Relaxed structures from a DFT study of these cases:
- MoCl5 adsorbed on a full inhibitor layer of 3-hexyne (bound by hexyne + H* → C6H11*; 2.7 per nm²) on amorphous MoO3 with 4.1 OH per nm² (a model of molybdenum's native oxide)
- the reaction MoCl5 → MoCl4* + Cl* at a full inhibitor layer of 3-hexyne (bound by hexyne + H* → C6H11*; 2.7 per nm²) on amorphous MoO3 with 4.1 OH per nm² (a model of molybdenum's native oxide)
- the reaction O-H* + MoCl5 → O-MoCl4* + HCl at a full inhibitor layer of 3-hexyne (bound by hexyne + H* → C6H11*; 2.7 per nm²) on amorphous MoO3 with 4.1 OH per nm² (a model of molybdenum's native oxide)
- the reaction O-[C6H11]* + MoCl5 → O-MoCl4* + [C6H11]Cl at a full inhibitor layer of 3-hexyne (bound by hexyne + H* → C6H11*; 2.7 per nm²) on amorphous MoO3 with 4.1 OH per nm² (a model of molybdenum's native oxide)
- MoCl5 adsorbed on a full inhibitor layer of 3-hexyne (bound by hexyne + H* → C6H11*; 2.7 per nm²), less one molecule per cell, on amorphous MoO3 with 4.1 OH per nm² (a model of molybdenum's native oxide)
- the reaction MoCl5 → MoCl4* + Cl* at a full inhibitor layer of 3-hexyne (bound by hexyne + H* → C6H11*; 2.7 per nm²), less one molecule per cell, on amorphous MoO3 with 4.1 OH per nm² (a model of molybdenum's native oxide)
- the reaction O-H* + MoCl5 → O-MoCl4* + HCl at a full inhibitor layer of 3-hexyne (bound by hexyne + H* → C6H11*; 2.7 per nm²), less one molecule per cell, on amorphous MoO3 with 4.1 OH per nm² (a model of molybdenum's native oxide)
- the reaction O-[C6H11]* + MoCl5 → O-MoCl4* + [C6H11]Cl at a full inhibitor layer of 3-hexyne (bound by hexyne + H* → C6H11*; 2.7 per nm²), less one molecule per cell, on amorphous MoO3 with 4.1 OH per nm² (a model of molybdenum's native oxide)

They can include metastable forms and reference structures, such as a clean host or a free molecule. Learned potentials proposed many of the starting structures, and made any amorphous part.

A slab (C24H46Mo24O75), relaxed in r2SCAN+rVV10 with the first 43 atoms held:
169
Lattice="13 0 0 -6.5 11.2583 0 0 0 30" pbc="T T F"
O -2.151 4.494 6
O -0.95 9.185 7.229
O 8.567 1.091 7.396
Mo -2.117 4.834 7.626
O -1.539 6.527 7.747
O 6.435 5.624 7.984
O 9.152 5.327 8.115
O -0.499 4.087 8.322
O 10.257 3.019 8.43
O 5.813 8.746 8.506
O 2.169 2.164 8.592
O 3.189 4.625 8.637
Mo -1.074 8.255 8.609
O 0.763 7.199 8.722
Mo 8.963 1.84 8.828
O 2.924 8.847 8.979
O 7.749 3.328 9.081
Mo 7.602 5.463 9.164
O -2.623 8.65 9.317
O 4.824 2.537 9.488
Mo 2.947 3.269 9.6
O 0.022 9.267 9.84
O 9.829 0.616 9.915
O -0.38 1.605 9.937
O 7.693 7.056 9.885
Mo 1.635 8.255 9.87
Mo -0.291 3.282 9.985
O -5.095 9.765 10.029
O 7.378 1.193 10.089
Mo 6.277 8.704 10.109
O -2.503 11.09 10.23
Mo 6.331 2.698 10.397
O 1.331 3.843 10.587
O 6.424 4.612 10.554
O -1.199 6.78 10.633
O 5.244 7.024 10.683
O 5.21 9.742 10.908
Mo -3.538 9.984 10.949
O 9.081 5.018 10.977
O -1.529 3.874 11.064
O 2.178 7.141 11.236
O 3.85 4.557 11.278
O 2.118 9.838 11.312
O 3.055 2.047 11.439
Mo 9.024 0.255 11.622
O 9.071 2.45 11.73
Mo 4.9 5.764 11.887
O -2.714 8.593 11.987
O 5.973 2.436 12.055
Mo 9.65 4.049 12.309
Mo -1.508 7.236 12.252
O 7.125 8.275 12.391
O -4.089 10.893 12.353
O 10.317 0.193 12.673
O 7.527 0.502 12.837
O 0.154 7.75 12.78
O -2.154 5.769 12.947
O 0.852 2.031 12.971
Mo 2.737 1.701 13.115
O 6.097 5.074 13.062
O 3.926 6.697 13.078
Mo 1.971 7.133 13.208
O 11.1 3.166 13.524
O 4.556 0.736 13.599
O 8.565 4.409 13.623
O 3.301 3.092 13.871
O 1.517 5.668 13.9
Mo 6.276 1.153 13.977
Mo 7.056 8.377 14.12
Mo -0.498 2.313 14.231
O -1.893 8.019 14.444
O 2.233 8.306 14.432
O 5.698 9.391 14.649
O 6.562 2.822 14.654
O 6.883 6.746 14.798
O -4.423 8.982 14.805
O 2.158 0.763 14.903
O 11.972 0.788 14.91
Mo 6.621 4.738 14.916
H -2.273 10.724 14.948
H 2.808 9.701 15.054
O 6.564 0.179 15.318
O 3.262 10.501 15.437
O 0.189 3.22 15.473
O 5.141 4.864 15.675
O -2.507 10.362 15.825
Mo -2.678 8.274 15.944
H 2.505 6.09 16.085
O -3.541 6.76 16.238
Mo 4.912 10.454 16.242
O 7.768 4.772 16.288
H -0.027 6.003 16.321
O -1.969 4.566 16.377
Mo -4.346 11.107 16.44
O -6.072 10.72 16.66
C 0.622 6.723 16.815
C 2.034 6.307 17.048
O -1.248 8.104 17.056
Mo 9.585 4.892 17.188
H 7.249 7.539 17.244
C 0.093 7.876 17.243
O 4.816 9.062 17.182
H 5.986 2.48 17.276
H 8.049 1 17.36
H 1.51 4.239 17.431
O -3.891 9.296 17.388
O 11.181 0.517 17.515
H 2.614 7.108 17.512
H 5.573 0.805 17.644
O 2.552 0.947 17.65
H 1.772 9.114 17.609
H -0.907 2.808 17.818
O 9.108 3.147 17.763
H 0.221 9.906 17.794
C 2.099 5.033 17.895
H 5.085 6.486 17.94
C 6.099 1.686 18.018
H 3.129 4.682 17.98
C 0.76 8.98 18.003
C 7.578 1.377 18.271
C 7.407 7.897 18.257
H 6.299 5.315 18.466
C -4.653 8.821 18.455
C 11.681 0.969 18.69
C -0.881 2.238 18.742
C 8.337 2.588 18.731
O -3.082 5.648 18.674
C 5.68 6.156 18.794
H 5.602 2.017 18.932
H 1.707 5.21 18.9
H 7.661 0.587 19.022
H 3.323 10.253 19.219
C 6.534 7.301 19.324
H -2.18 9.772 19.323
H 1.757 2.756 19.384
C 0.804 8.701 19.507
H 5.822 10.378 19.458
H 4.997 5.788 19.561
H 1.462 7.856 19.721
H 5.873 8.074 19.736
C -4.284 9.47 19.747
H -4.514 10.541 19.683
H -0.43 3.98 19.841
C 5.184 11.21 19.783
H -0.189 8.456 19.884
C -0.338 2.898 19.967
C 8.296 3.124 19.963
H 8.851 4.044 20.133
H -2.543 8.232 20.111
C -2.803 9.293 20.08
H 1.173 9.568 20.057
C 3.787 10.684 20.107
C 1.128 2.541 20.246
H 7.151 6.949 20.159
H 9.645 0.233 20.467
H 1.233 1.476 20.464
H -4.911 9.054 20.537
H 12.15 0.383 20.67
H -0.947 2.633 20.837
H 5.677 3.655 20.782
H 7.105 1.597 20.872
H 3.831 9.907 20.872
H -2.565 9.741 21.046
C 7.531 2.572 21.118
H 1.503 3.104 21.103
C 6.415 3.519 21.574
H 6.819 4.504 21.821
H 8.216 2.412 21.959
H 5.907 3.13 22.458

A slab (C24Cl5H46Mo25O75, net moment 0.1 μB), relaxed in r2SCAN+rVV10 with the first 43 atoms held:
175
Lattice="13 0 0 -6.5 11.2583 0 0 0 32.5" pbc="T T F"
O -2.151 4.494 6
O -0.95 9.185 7.229
O 8.567 1.091 7.396
Mo -2.117 4.834 7.626
O -1.539 6.527 7.747
O 6.435 5.624 7.984
O 9.152 5.327 8.115
O -0.499 4.087 8.322
O 10.257 3.019 8.43
O 5.813 8.746 8.506
O 2.169 2.164 8.592
O 3.189 4.625 8.637
Mo -1.074 8.255 8.609
O 0.763 7.199 8.722
Mo 8.963 1.84 8.828
O 2.924 8.847 8.979
O 7.749 3.328 9.081
Mo 7.602 5.463 9.164
O -2.623 8.65 9.317
O 4.824 2.537 9.488
Mo 2.947 3.269 9.6
O 0.022 9.267 9.84
O 9.829 0.616 9.915
O -0.38 1.605 9.937
O 7.693 7.056 9.885
Mo 1.635 8.255 9.87
Mo -0.291 3.282 9.985
O -5.095 9.765 10.029
O 7.378 1.193 10.089
Mo 6.277 8.704 10.109
O -2.503 11.09 10.23
Mo 6.331 2.698 10.397
O 1.331 3.843 10.587
O 6.424 4.612 10.554
O -1.199 6.78 10.633
O 5.244 7.024 10.683
O 5.21 9.742 10.908
Mo -3.538 9.984 10.949
O 9.081 5.018 10.977
O -1.529 3.874 11.064
O 2.178 7.141 11.236
O 3.85 4.557 11.278
O 2.118 9.838 11.312
O 3.041 2.05 11.469
Mo 9.024 0.256 11.629
O 9.064 2.453 11.72
Mo 4.894 5.768 11.884
O -2.698 8.6 12
O 5.973 2.435 12.055
Mo 9.652 4.045 12.304
Mo -1.504 7.234 12.25
O 7.224 8.279 12.371
O -4.08 10.882 12.363
O 10.323 0.2 12.674
O 0.155 7.756 12.77
O 7.544 0.519 12.856
O 6.099 5.083 13.049
O -2.15 5.768 12.954
Mo 2.749 1.694 13.148
O 0.851 1.973 13.055
O 3.93 6.706 13.081
Mo 1.986 7.182 13.205
O 11.11 3.126 13.476
O 4.562 0.757 13.637
O 8.57 4.416 13.619
O 3.279 3.1 13.898
Mo 6.293 1.182 14.001
O 1.546 5.766 14.002
Mo 7.145 8.411 14.097
Mo -0.499 2.359 14.29
O 2.259 8.434 14.34
O -1.839 7.99 14.486
O 5.861 9.537 14.562
O 6.566 2.847 14.657
O 6.884 6.794 14.798
O -4.314 8.916 14.837
Mo 6.622 4.795 14.887
O 2.193 0.74 14.966
H 2.904 9.744 14.987
H -2.229 10.749 15.004
O 11.98 0.913 15.136
O 6.587 0.215 15.349
O 0.177 3.404 15.428
O 3.36 10.519 15.414
O 5.176 4.909 15.7
O -2.452 10.373 15.88
O -2.391 4.164 16.039
Mo -2.597 8.3 15.982
H 2.805 6.689 16.091
O 7.842 4.785 16.284
Mo 4.986 10.396 16.267
H 0.327 6.237 16.366
O -3.35 6.713 16.399
Mo -4.307 11.1 16.508
O -6.038 10.709 16.739
C 0.877 7.032 16.867
O 4.903 8.848 16.917
Mo 9.541 4.861 17.102
C 2.339 6.838 17.07
O -1.135 8.2 17.069
H 7.32 7.546 17.275
C 0.207 8.12 17.286
H 6.171 2.729 17.435
O -3.849 9.278 17.418
H 8.166 1.166 17.503
H 2.282 4.708 17.498
H 2.793 7.736 17.489
H 5.672 1.049 17.649
H 1.687 9.606 17.585
O 11.084 0.184 17.723
O 2.584 0.948 17.71
H -0.638 2.338 17.875
C 2.687 5.623 17.932
H 0.054 10.114 17.949
H 3.771 5.516 17.99
C 6.209 1.877 18.116
O 9.046 3.39 18.129
C 0.754 9.284 18.057
H 6.347 5.34 18.279
C 7.474 7.875 18.3
C 7.658 1.479 18.42
C -4.588 8.8 18.511
C -0.957 1.972 18.849
C 11.336 0.831 18.884
Cl -2.278 5.731 18.891
H 2.291 5.727 18.944
H 5.682 2.156 19.031
C 8.413 2.622 19.031
H 0.342 4.39 18.972
H 7.668 0.629 19.102
H 5.559 7.543 19.118
H -2.188 10.085 19.222
C 6.658 5.712 19.258
C 6.591 7.235 19.318
H 4.36 9.369 19.392
H 1.48 3.144 19.485
H 7.674 5.367 19.461
C 0.98 8.95 19.533
H 1.71 8.146 19.643
C 0.589 3.702 19.782
C -4.197 9.478 19.784
H -4.579 10.508 19.765
H 9.668 0.195 20.009
H 6.008 5.26 20.009
H -2.278 8.494 19.994
H 0.055 8.627 20.01
C -2.686 9.507 20.003
C 10.76 0.159 20.089
C -0.58 2.769 20.052
H 1.355 9.82 20.079
C 4.712 9.968 20.232
C 8.482 2.95 20.337
H 6.836 7.575 20.325
H 5.801 9.899 20.256
H -1.445 3.363 20.376
H 9.04 3.845 20.598
H -4.689 8.974 20.617
H 0.824 4.295 20.666
H -0.351 2.108 20.894
H 11.02 0.745 20.971
H -2.45 9.956 20.967
H 7.407 1.269 21.112
H 4.319 9.528 21.15
C 7.877 2.191 21.461
H 6.004 3.291 21.595
O 8.94 6.379 21.559
Cl -0.931 6.74 22.092
H 8.675 1.906 22.157
C 6.856 3.041 22.229
H 7.308 3.971 22.576
Mo -3.073 6.363 22.892
H 6.49 2.499 23.102
Cl 10.577 4.136 23.06
Cl -3.058 8.564 23.585
Cl 8.534 5.933 24.671

A slab (C24Cl5H46Mo25O75, net moment 0.1 μB), relaxed in r2SCAN+rVV10 with the first 43 atoms held:
175
Lattice="13 0 0 -6.5 11.2583 0 0 0 32.5" pbc="T T F"
O -2.151 4.494 6
O -0.95 9.185 7.229
O 8.567 1.091 7.396
Mo -2.117 4.834 7.626
O -1.539 6.527 7.747
O 6.435 5.624 7.984
O 9.152 5.327 8.115
O -0.499 4.087 8.322
O 10.257 3.019 8.43
O 5.813 8.746 8.506
O 2.169 2.164 8.592
O 3.189 4.625 8.637
Mo -1.074 8.255 8.609
O 0.763 7.199 8.722
Mo 8.963 1.84 8.828
O 2.924 8.847 8.979
O 7.749 3.328 9.081
Mo 7.602 5.463 9.164
O -2.623 8.65 9.317
O 4.824 2.537 9.488
Mo 2.947 3.269 9.6
O 0.022 9.267 9.84
O 9.829 0.616 9.915
O -0.38 1.605 9.937
O 7.693 7.056 9.885
Mo 1.635 8.255 9.87
Mo -0.291 3.282 9.985
O -5.095 9.765 10.029
O 7.378 1.193 10.089
Mo 6.277 8.704 10.109
O -2.503 11.09 10.23
Mo 6.331 2.698 10.397
O 1.331 3.843 10.587
O 6.424 4.612 10.554
O -1.199 6.78 10.633
O 5.244 7.024 10.683
O 5.21 9.742 10.908
Mo -3.538 9.984 10.949
O 9.081 5.018 10.977
O -1.529 3.874 11.064
O 2.178 7.141 11.236
O 3.85 4.557 11.278
O 2.118 9.838 11.312
O 3.043 2.051 11.463
Mo 9.022 0.257 11.625
O 9.058 2.454 11.715
Mo 4.894 5.768 11.885
O -2.699 8.598 12
O 5.971 2.434 12.054
Mo 9.648 4.044 12.304
Mo -1.504 7.233 12.251
O 7.204 8.281 12.383
O -4.083 10.882 12.362
O 10.32 0.205 12.672
O 7.539 0.517 12.848
O 0.154 7.764 12.774
O -2.146 5.763 12.95
O 0.845 1.966 13.034
Mo 2.742 1.69 13.139
O 6.094 5.075 13.051
O 3.923 6.697 13.083
Mo 1.972 7.142 13.208
O 11.102 3.113 13.469
O 4.554 0.752 13.628
O 8.565 4.412 13.619
O 3.267 3.093 13.901
O 1.504 5.68 13.897
Mo 6.287 1.175 13.994
Mo 7.129 8.397 14.111
Mo -0.506 2.338 14.271
O 2.238 8.314 14.431
O -1.856 7.966 14.486
O 5.828 9.497 14.599
O 6.563 2.834 14.66
O 6.886 6.775 14.802
O -4.335 8.917 14.845
O 2.174 0.727 14.948
Mo 6.614 4.781 14.889
H 2.892 9.707 15.032
H -2.242 10.737 14.971
O 11.972 0.89 15.109
O 6.58 0.197 15.334
O 0.17 3.374 15.42
O 3.346 10.5 15.422
O 5.165 4.894 15.698
O -2.459 10.366 15.85
O -2.386 4.21 15.988
Mo -2.594 8.298 15.989
H 2.497 5.956 16.055
O 7.827 4.777 16.29
Mo 4.975 10.385 16.281
H -0.007 5.995 16.381
O -3.375 6.729 16.416
Mo -4.313 11.089 16.489
O -6.041 10.685 16.731
C 0.684 6.711 16.824
C 2.088 6.256 17.024
O -1.112 8.185 17.048
O 4.844 8.865 16.987
Mo 9.539 4.854 17.077
C 0.216 7.912 17.206
H 7.305 7.613 17.326
H 6.184 2.568 17.421
H 2.716 7.067 17.398
H 1.955 9.093 17.379
O -3.821 9.29 17.424
H 8.239 1.094 17.479
H -0.472 2.324 17.607
H 1.579 4.214 17.562
O 11.127 0.237 17.707
O 2.587 0.948 17.677
H 5.748 0.878 17.692
H 0.459 9.957 17.662
C 0.979 9.019 17.867
H 3.208 4.703 18.033
C 2.173 5.041 17.956
C 6.266 1.737 18.124
O 9.076 3.34 18.062
H 6.273 5.444 18.296
C 7.737 1.399 18.402
C 7.501 7.925 18.35
C -4.529 8.82 18.539
C -0.775 2.075 18.621
C 11.477 0.971 18.791
Cl -2.305 5.7 18.885
H 5.753 2.023 19.044
C 8.453 2.583 18.98
H 1.811 5.282 18.958
H 7.795 0.559 19.096
H 5.611 7.644 19.244
H -2.073 10.046 19.164
H -0.135 3.949 19.347
C 6.638 5.768 19.274
H 7.646 5.373 19.423
C 6.637 7.29 19.388
C 1.158 8.807 19.371
H 4.6 9.564 19.526
H 1.803 2.365 19.616
H 1.688 7.875 19.572
C -0.294 2.943 19.736
C -4.072 9.475 19.802
H 1.74 9.622 19.808
H -4.432 10.512 19.807
H -2.161 8.457 19.941
H 0.197 8.76 19.884
H 6.001 5.316 20.037
C -2.552 9.476 19.963
H 9.886 0.399 20.067
C 10.981 0.397 20.08
C 8.502 2.949 20.278
C 4.98 10.229 20.302
H 6.071 10.185 20.273
C 1.012 2.439 20.363
H 6.941 7.589 20.392
H -1.059 3.035 20.511
H 9.037 3.864 20.521
H -4.541 8.973 20.65
H 0.874 1.45 20.805
H 11.287 1.05 20.898
H -2.274 9.922 20.918
H 7.447 1.269 21.079
H 1.335 3.122 21.151
H 4.647 9.848 21.268
C 7.917 2.195 21.416
H 6.045 3.292 21.573
O 9.051 6.328 21.566
Cl -0.782 6.613 21.944
H 8.727 1.919 22.101
C 6.906 3.045 22.196
H 7.361 3.977 22.535
Mo -2.892 6.272 22.842
Cl -2.288 4.024 22.938
H 6.553 2.504 23.074
Cl -2.794 8.465 23.555
Cl 8.811 5.846 24.691

A slab (C24H46Mo24O75), relaxed in r2SCAN+rVV10 with the first 43 atoms held:
169
Lattice="13 0 0 -6.5 11.2583 0 0 0 30" pbc="T T F"
O -2.151 4.494 6
O -0.95 9.185 7.229
O 8.567 1.091 7.396
Mo -2.117 4.834 7.626
O -1.539 6.527 7.747
O 6.435 5.624 7.984
O 9.152 5.327 8.115
O -0.499 4.087 8.322
O 10.257 3.019 8.43
O 5.813 8.746 8.506
O 2.169 2.164 8.592
O 3.189 4.625 8.637
Mo -1.074 8.255 8.609
O 0.763 7.199 8.722
Mo 8.963 1.84 8.828
O 2.924 8.847 8.979
O 7.749 3.328 9.081
Mo 7.602 5.463 9.164
O -2.623 8.65 9.317
O 4.824 2.537 9.488
Mo 2.947 3.269 9.6
O 0.022 9.267 9.84
O 9.829 0.616 9.915
O -0.38 1.605 9.937
O 7.693 7.056 9.885
Mo 1.635 8.255 9.87
Mo -0.291 3.282 9.985
O -5.095 9.765 10.029
O 7.378 1.193 10.089
Mo 6.277 8.704 10.109
O -2.503 11.09 10.23
Mo 6.331 2.698 10.397
O 1.331 3.843 10.587
O 6.424 4.612 10.554
O -1.199 6.78 10.633
O 5.244 7.024 10.683
O 5.21 9.742 10.908
Mo -3.538 9.984 10.949
O 9.081 5.018 10.977
O -1.529 3.874 11.064
O 2.178 7.141 11.236
O 3.85 4.557 11.278
O 2.118 9.838 11.312
O 3.037 2.049 11.46
Mo 9.021 0.257 11.625
O 9.065 2.452 11.729
Mo 4.896 5.767 11.886
O -2.707 8.596 11.985
O 5.97 2.437 12.055
Mo 9.649 4.05 12.309
Mo -1.506 7.237 12.252
O 7.2 8.272 12.353
O -4.085 10.881 12.363
O 10.32 0.205 12.67
O 7.525 0.508 12.847
O 0.157 7.758 12.771
O -2.152 5.769 12.946
O 0.819 1.944 13.002
Mo 2.713 1.677 13.128
O 6.106 5.087 13.05
O 3.921 6.694 13.08
Mo 1.962 7.119 13.205
O 11.095 3.158 13.517
O 4.551 0.75 13.616
O 8.565 4.418 13.621
O 3.238 3.071 13.906
O 1.499 5.643 13.864
Mo 6.273 1.174 13.982
Mo 7.106 8.403 14.079
Mo -0.511 2.327 14.264
O -1.866 8.012 14.443
O 2.224 8.268 14.453
O 5.786 9.498 14.536
O 6.552 2.851 14.647
O 6.862 6.787 14.776
O -4.376 8.964 14.806
O 2.153 0.716 14.943
Mo 6.622 4.769 14.905
H 2.854 9.673 14.985
H -2.253 10.717 14.993
O 11.94 0.886 15.096
O 6.565 0.221 15.337
O 0.234 3.316 15.408
O 3.309 10.479 15.352
O 5.145 4.901 15.671
O -2.487 10.345 15.865
H 2.455 5.909 16.02
Mo -2.626 8.254 15.959
Mo 4.931 10.349 16.22
O 7.775 4.81 16.266
O -3.478 6.738 16.257
O -1.998 4.468 16.403
H -0.049 5.863 16.468
Mo -4.354 11.048 16.467
O -6.086 10.636 16.683
C 0.645 6.611 16.848
O 4.787 8.823 16.912
C 2.07 6.196 17.002
O -1.171 8.075 17.037
Mo 9.573 4.865 17.211
H 7.207 7.61 17.235
C 0.174 7.821 17.179
H 1.889 9.052 17.218
H 6.044 2.604 17.318
H 7.982 0.971 17.433
H -0.631 2.327 17.437
H 2.691 7.022 17.354
O -3.865 9.241 17.401
H 1.63 4.144 17.541
H 0.388 9.895 17.53
O 11.066 0.179 17.659
O 2.516 0.886 17.687
H 5.498 0.963 17.673
O 9.024 3.152 17.797
C 0.937 8.977 17.751
C 2.216 4.982 17.923
H 3.26 4.667 17.968
H 5.882 5.604 18.036
C 6.08 1.802 18.058
C 7.526 1.381 18.338
C 7.41 7.884 18.267
C -0.927 2.117 18.459
C -4.592 8.742 18.486
C 11.384 0.988 18.693
O -3.049 5.61 18.69
C 8.362 2.533 18.806
H 1.876 5.207 18.936
H 5.597 2.167 18.967
C 6.263 5.78 19.044
H 7.532 0.589 19.091
H -0.391 4.069 19.054
H 7.178 5.2 19.175
H 5.535 7.776 19.217
H -2.043 9.671 19.224
C 6.504 7.269 19.282
C 1.191 8.84 19.253
H 1.598 2.551 19.465
C -0.512 3.086 19.516
H 1.755 7.93 19.466
H 4.562 9.617 19.535
H 1.769 9.689 19.625
H 5.525 5.393 19.749
H 0.253 8.792 19.809
C -4.109 9.311 19.779
H -4.344 10.384 19.798
H -2.333 8.069 19.912
H 9.814 0.446 20.007
C 10.909 0.462 20.011
C -2.605 9.124 19.983
C 8.492 2.972 20.068
C 0.8 2.675 20.197
H 9.093 3.865 20.228
H 6.03 10.287 20.241
H -1.3 3.191 20.268
H 6.875 7.435 20.296
C 4.938 10.314 20.283
H -4.667 8.851 20.596
H 0.679 1.722 20.718
H 11.21 1.154 20.798
H 1.11 3.427 20.925
H 7.373 1.416 21.018
H -2.303 9.499 20.962
C 7.873 2.352 21.275
H 6.033 3.503 21.308
H 4.62 9.961 21.265
H 8.665 2.096 21.991
C 6.878 3.291 21.964
H 7.351 4.244 22.213
H 6.497 2.849 22.886

A slab (C24H46Mo24O75), relaxed in r2SCAN+rVV10 with the first 43 atoms held:
169
Lattice="13 0 0 -6.5 11.2583 0 0 0 30" pbc="T T F"
O -2.151 4.494 6
O -0.95 9.185 7.229
O 8.567 1.091 7.396
Mo -2.117 4.834 7.626
O -1.539 6.527 7.747
O 6.435 5.624 7.984
O 9.152 5.327 8.115
O -0.499 4.087 8.322
O 10.257 3.019 8.43
O 5.813 8.746 8.506
O 2.169 2.164 8.592
O 3.189 4.625 8.637
Mo -1.074 8.255 8.609
O 0.763 7.199 8.722
Mo 8.963 1.84 8.828
O 2.924 8.847 8.979
O 7.749 3.328 9.081
Mo 7.602 5.463 9.164
O -2.623 8.65 9.317
O 4.824 2.537 9.488
Mo 2.947 3.269 9.6
O 0.022 9.267 9.84
O 9.829 0.616 9.915
O -0.38 1.605 9.937
O 7.693 7.056 9.885
Mo 1.635 8.255 9.87
Mo -0.291 3.282 9.985
O -5.095 9.765 10.029
O 7.378 1.193 10.089
Mo 6.277 8.704 10.109
O -2.503 11.09 10.23
Mo 6.331 2.698 10.397
O 1.331 3.843 10.587
O 6.424 4.612 10.554
O -1.199 6.78 10.633
O 5.244 7.024 10.683
O 5.21 9.742 10.908
Mo -3.538 9.984 10.949
O 9.081 5.018 10.977
O -1.529 3.874 11.064
O 2.178 7.141 11.236
O 3.85 4.557 11.278
O 2.118 9.838 11.312
O 3.036 2.049 11.462
Mo 9.018 0.258 11.623
O 9.061 2.455 11.725
Mo 4.895 5.767 11.886
O -2.705 8.598 11.986
O 5.969 2.437 12.055
Mo 9.647 4.05 12.309
Mo -1.507 7.236 12.252
O 7.205 8.267 12.349
O -4.087 10.881 12.362
O 10.317 0.21 12.667
O 7.521 0.508 12.844
O 0.156 7.758 12.773
O -2.154 5.768 12.945
O 0.817 1.945 13.005
Mo 2.711 1.676 13.13
O 6.1 5.082 13.053
O 3.92 6.694 13.079
Mo 1.96 7.114 13.205
O 11.093 3.158 13.515
O 4.549 0.75 13.615
O 8.562 4.417 13.62
O 3.235 3.07 13.91
O 1.494 5.632 13.85
Mo 6.27 1.174 13.98
Mo 7.105 8.4 14.075
Mo -0.513 2.329 14.264
O -1.87 8.004 14.447
O 2.219 8.255 14.46
O 5.786 9.501 14.522
O 6.549 2.849 14.651
O 6.853 6.786 14.774
O -4.378 8.957 14.807
O 2.152 0.71 14.942
Mo 6.618 4.767 14.908
H 2.847 9.674 14.977
H -2.251 10.708 15
O 11.938 0.886 15.094
O 6.562 0.215 15.331
O 3.304 10.483 15.334
O 0.229 3.319 15.409
O 5.144 4.899 15.679
O -2.489 10.336 15.87
H 2.42 5.83 16.007
Mo -2.625 8.244 15.967
Mo 4.924 10.346 16.204
O 7.772 4.81 16.267
O -3.47 6.725 16.27
O -2.01 4.442 16.429
H -0.075 5.833 16.484
Mo -4.359 11.038 16.463
O -6.091 10.627 16.675
C 0.632 6.578 16.844
O 4.772 8.817 16.886
C 2.053 6.146 16.987
O -1.165 8.067 17.039
Mo 9.562 4.853 17.233
H 7.209 7.585 17.215
C 0.18 7.798 17.164
H 1.927 8.98 17.19
H 5.991 2.607 17.341
H 2.69 6.971 17.313
H 7.948 0.991 17.37
H -0.636 2.318 17.442
O -3.874 9.228 17.4
H 0.447 9.877 17.449
O 11.058 0.169 17.649
H 5.467 0.947 17.638
H 1.599 4.111 17.578
O 2.507 0.874 17.687
C 0.966 8.951 17.708
O 8.997 3.148 17.815
C 2.198 4.952 17.934
C 6.045 1.776 18.048
H 3.24 4.627 17.975
H 6.065 5.447 18.139
C 7.388 7.874 18.248
C 7.499 1.359 18.295
C -0.936 2.103 18.463
C -4.618 8.733 18.477
C 11.373 0.973 18.688
O -3.058 5.604 18.708
C 8.332 2.498 18.801
H 1.872 5.203 18.947
H 7.521 0.537 19.013
H 5.57 2.1 18.977
H -0.399 4.051 19.07
C 6.359 5.753 19.146
H 5.459 7.685 19.053
C 6.455 7.275 19.247
C 1.193 8.855 19.218
H -2.081 9.679 19.233
H 7.311 5.277 19.388
H 1.583 2.518 19.482
C -0.524 3.066 19.527
H 1.713 7.928 19.47
H 4.661 9.602 19.533
H 1.803 9.689 19.57
H 5.608 5.369 19.839
H 0.246 8.868 19.762
C -4.15 9.309 19.773
H -4.39 10.381 19.789
H -2.367 8.077 19.923
H 9.802 0.379 19.975
C 10.895 0.439 20.001
C -2.646 9.131 19.988
C 8.459 2.894 20.078
C 0.784 2.648 20.212
H -1.315 3.168 20.276
H 9.065 3.776 20.271
H 6.722 7.57 20.265
C 4.975 10.315 20.295
H 6.067 10.339 20.297
H -4.71 8.846 20.586
H 0.656 1.696 20.734
H 11.153 1.148 20.788
H 1.097 3.399 20.94
H 7.348 1.296 20.962
H -2.354 9.511 20.969
C 7.836 2.227 21.257
H 5.984 3.363 21.317
H 4.634 9.948 21.264
H 8.624 1.953 21.971
C 6.824 3.128 21.973
H 7.284 4.071 22.274
H 6.434 2.638 22.867
